Relaxed point defects in HfTa2C3 (Immm)

Each is one defect in a periodic cell, named by the atoms that it adds and removes. Nearby atoms may have rearranged, and its site needn't be the most stable one. Unless it was free, the lattice is the bulk crystal's, which may come from another functional.

One Hf vacancy (C27Hf8Ta18), relaxed in r2SCAN:
53
Lattice="-4.7884 -4.7916 -6.7658 4.7884 -4.7916 -6.7658 4.7884 -4.7916 6.7658" pbc="T T T"
Hf 3.189 -9.583 -9.021
C -1.592 -7.948 -9.018
C 1.592 -7.948 -9.018
C 3.168 -12.705 -6.766
Ta 1.57 -11.152 -6.766
C 3.19 -9.583 -6.766
Ta 1.57 -8.015 -6.766
C 3.168 -6.461 -6.766
C 0 -6.42 -6.766
Hf -1.648 -4.792 -6.766
Hf 1.648 -4.792 -6.766
Ta -3.236 -6.341 -4.576
Ta 3.236 -6.341 -4.576
Ta -3.236 -3.242 -4.576
Ta 3.236 -3.242 -4.576
C 4.788 -11.217 -4.512
Hf 3.189 -9.583 -4.51
C -1.592 -7.948 -4.514
C 1.592 -7.948 -4.514
C 4.788 -7.949 -4.512
Ta 0 -6.38 -4.505
C -1.595 -4.792 -4.514
C 1.595 -4.792 -4.514
C 4.788 -4.792 -4.52
Ta 0 -3.203 -4.505
Ta 4.788 -11.172 -2.261
C 3.193 -9.583 -2.252
C 6.384 -9.583 -2.252
Ta 4.788 -7.995 -2.261
C 0 -6.425 -2.254
C 3.196 -6.427 -2.252
C 6.381 -6.427 -2.252
Hf 1.6 -4.792 -2.255
C 0 -3.158 -2.254
Ta 1.552 -11.132 -2.19
Ta 8.025 -11.132 -2.19
Ta 1.552 -8.034 -2.19
Ta 8.025 -8.034 -2.19
Hf 4.788 -4.792 -2.248
C 4.788 -7.954 0
C 1.621 -7.914 0
Ta 0 -6.458 0
Ta 3.218 -6.36 0
C 1.599 -4.792 0
C 4.788 -4.792 0
Ta 3.218 -3.223 0
Ta 0 -3.125 0
C 1.621 -1.669 0
Hf 4.788 -4.792 2.248
C 3.196 -6.427 2.252
C 6.381 -6.427 2.252
Hf 1.6 -4.792 2.255
C 4.788 -4.792 4.52
